Relaxed surfaces of ZnNiGeO4 (Pnma)

Miller indices refer to the conventional cell with roughly a = 10.2 Å, b = 6.0 Å, c = 4.9 Å. A slab's termination, or an adsorbate's site, needn't be the most stable one. Unless it was free, the lattice is the bulk crystal's, which may come from another functional.

A (100) slab (4 Ge, 4 Ni, 16 O and 4 Zn atoms), relaxed in r2SCAN:
28
Lattice="4.928 0 0 0 5.9942 0 0 0 23.7389" pbc="T T F"
Ni 4.765 4.496 7.36
O 3.872 0.085 7.563
O 3.872 2.913 7.563
Ge 4.633 1.499 8.275
O 1.422 1.499 8.396
O 1.123 4.496 8.764
Zn 2.454 0.043 9.295
Zn 2.454 2.954 9.295
O 3.83 1.499 9.893
O 3.487 4.496 10.257
Ge 0.295 4.496 10.384
O 1.141 3.112 11.073
O 1.141 5.88 11.073
Ni 0.003 1.499 11.63
Ni 2.467 4.496 12.109
O 3.605 0.115 12.665
O 3.605 2.882 12.665
Ge 2.76 1.499 13.355
O 1.024 1.499 13.481
O 1.367 4.496 13.846
Zn 4.919 3.04 14.443
Zn 4.919 5.951 14.443
O 3.588 1.499 14.975
O 3.888 4.496 15.343
Ge 2.17 4.496 15.464
O 1.409 3.082 16.175
O 1.409 5.91 16.175
Ni 2.302 1.499 16.38

A (100) slab with OH added as an adsorbate (4 Ge, 1 H, 4 Ni, 17 O and 4 Zn atoms, net moment 1 μB), relaxed in r2SCAN with the first 17 atoms held:
30
Lattice="4.928 0 0 0 5.9942 0 0 0 23.7389" pbc="T T F"
Ni 4.765 4.496 6.11
O 3.872 0.085 6.313
O 3.872 2.913 6.313
Ge 4.633 1.499 7.025
O 1.422 1.499 7.146
O 1.123 4.496 7.514
Zn 2.454 0.043 8.045
Zn 2.454 2.954 8.045
O 3.83 1.499 8.643
O 3.487 4.496 9.007
Ge 0.295 4.496 9.134
O 1.141 3.112 9.823
O 1.141 5.88 9.823
Ni 0.003 1.499 10.38
Ni 2.467 4.496 10.859
O 3.605 0.115 11.415
O 3.605 2.882 11.415
Ge 2.756 1.497 12.114
O 1.012 1.501 12.21
O 1.397 4.499 12.568
Zn 0.028 3.031 13.176
Zn 0.031 5.975 13.195
O 3.53 1.499 13.75
O 3.97 4.498 14.077
Ge 2.252 4.51 14.154
O 1.499 3.06 14.811
O 1.518 5.969 14.801
Ni 2.414 1.524 15.289
O 2.037 1.692 16.975
H 1.364 2.37 17.12

A (100) slab with OH added as an adsorbate (4 Ge, 1 H, 4 Ni, 17 O and 4 Zn atoms, net moment 1 μB), relaxed in r2SCAN with the first 17 atoms held:
30
Lattice="4.928 0 0 0 5.9942 0 0 0 23.7389" pbc="T T F"
Ni 4.765 4.496 6.11
O 3.872 0.085 6.313
O 3.872 2.913 6.313
Ge 4.633 1.499 7.025
O 1.422 1.499 7.146
O 1.123 4.496 7.514
Zn 2.454 0.043 8.045
Zn 2.454 2.954 8.045
O 3.83 1.499 8.643
O 3.487 4.496 9.007
Ge 0.295 4.496 9.134
O 1.141 3.112 9.823
O 1.141 5.88 9.823
Ni 0.003 1.499 10.38
Ni 2.467 4.496 10.859
O 3.605 0.115 11.415
O 3.605 2.882 11.415
Ge 2.755 1.492 12.108
O 1.021 1.507 12.199
O 1.383 4.526 12.602
Zn 0.008 3.069 13.121
Zn 0.023 5.99 13.226
O 3.599 1.505 13.719
O 3.909 4.506 14.081
Ge 2.188 4.517 14.228
O 1.493 0.038 14.845
O 1.4 3.028 14.813
Ni 2.509 1.559 15.269
H 4.385 2.84 15.872
O 3.564 2.529 16.288

A (100) slab (4 Ge, 4 Ni, 16 O and 4 Zn atoms), relaxed in HSE06+D4 with the first 17 atoms held:
28
Lattice="4.928 0 0 0 5.9942 0 0 0 23.7389" pbc="T T F"
Ni 4.765 4.496 6.11
O 3.872 0.085 6.313
O 3.872 2.913 6.313
Ge 4.633 1.499 7.025
O 1.422 1.499 7.146
O 1.123 4.496 7.514
Zn 2.454 0.043 8.045
Zn 2.454 2.954 8.045
O 3.83 1.499 8.643
O 3.487 4.496 9.007
Ge 0.295 4.496 9.134
O 1.141 3.112 9.823
O 1.141 5.88 9.823
Ni 0.003 1.499 10.38
Ni 2.467 4.496 10.859
O 3.605 0.115 11.415
O 3.605 2.882 11.415
Ge 2.766 1.499 12.094
O 1.038 1.499 12.219
O 1.364 4.496 12.588
Zn 4.918 3.043 13.175
Zn 4.918 5.948 13.175
O 3.594 1.499 13.703
O 3.875 4.496 14.069
Ge 2.163 4.496 14.196
O 1.413 3.083 14.901
O 1.413 5.908 14.901
Ni 2.309 1.499 15.101

A (100) slab with OH added as an adsorbate (4 Ge, 1 H, 4 Ni, 17 O and 4 Zn atoms, net moment 1 μB), relaxed in HSE06+D4 with the first 17 atoms held:
30
Lattice="4.928 0 0 0 5.9942 0 0 0 23.7389" pbc="T T F"
Ni 4.765 4.496 6.11
O 3.872 0.085 6.313
O 3.872 2.913 6.313
Ge 4.633 1.499 7.025
O 1.422 1.499 7.146
O 1.123 4.496 7.514
Zn 2.454 0.043 8.045
Zn 2.454 2.954 8.045
O 3.83 1.499 8.643
O 3.487 4.496 9.007
Ge 0.295 4.496 9.134
O 1.141 3.112 9.823
O 1.141 5.88 9.823
Ni 0.003 1.499 10.38
Ni 2.467 4.496 10.859
O 3.605 0.115 11.415
O 3.605 2.882 11.415
Ge 2.76 1.497 12.102
O 1.026 1.503 12.202
O 1.398 4.498 12.564
Zn 0.028 3.039 13.146
Zn 0.033 5.973 13.176
O 3.531 1.5 13.729
O 3.964 4.497 14.049
Ge 2.253 4.511 14.14
O 1.516 3.063 14.801
O 1.53 5.967 14.782
Ni 2.413 1.524 15.248
O 1.941 1.628 16.911
H 1.314 2.348 17.039

A (100) slab with OH added as an adsorbate (4 Ge, 1 H, 4 Ni, 17 O and 4 Zn atoms, net moment 1 μB), relaxed in HSE06+D4 with the first 17 atoms held:
30
Lattice="4.928 0 0 0 5.9942 0 0 0 23.7389" pbc="T T F"
Ni 4.765 4.496 6.11
O 3.872 0.085 6.313
O 3.872 2.913 6.313
Ge 4.633 1.499 7.025
O 1.422 1.499 7.146
O 1.123 4.496 7.514
Zn 2.454 0.043 8.045
Zn 2.454 2.954 8.045
O 3.83 1.499 8.643
O 3.487 4.496 9.007
Ge 0.295 4.496 9.134
O 1.141 3.112 9.823
O 1.141 5.88 9.823
Ni 0.003 1.499 10.38
Ni 2.467 4.496 10.859
O 3.605 0.115 11.415
O 3.605 2.882 11.415
Ge 2.763 1.492 12.099
O 1.038 1.507 12.194
O 1.378 4.521 12.601
Zn 0.009 3.07 13.103
Zn 0.022 5.985 13.208
O 3.603 1.505 13.7
O 3.899 4.502 14.064
Ge 2.185 4.515 14.212
O 1.502 0.034 14.826
O 1.41 3.037 14.817
Ni 2.511 1.56 15.24
H 4.399 2.835 15.833
O 3.578 2.526 16.249
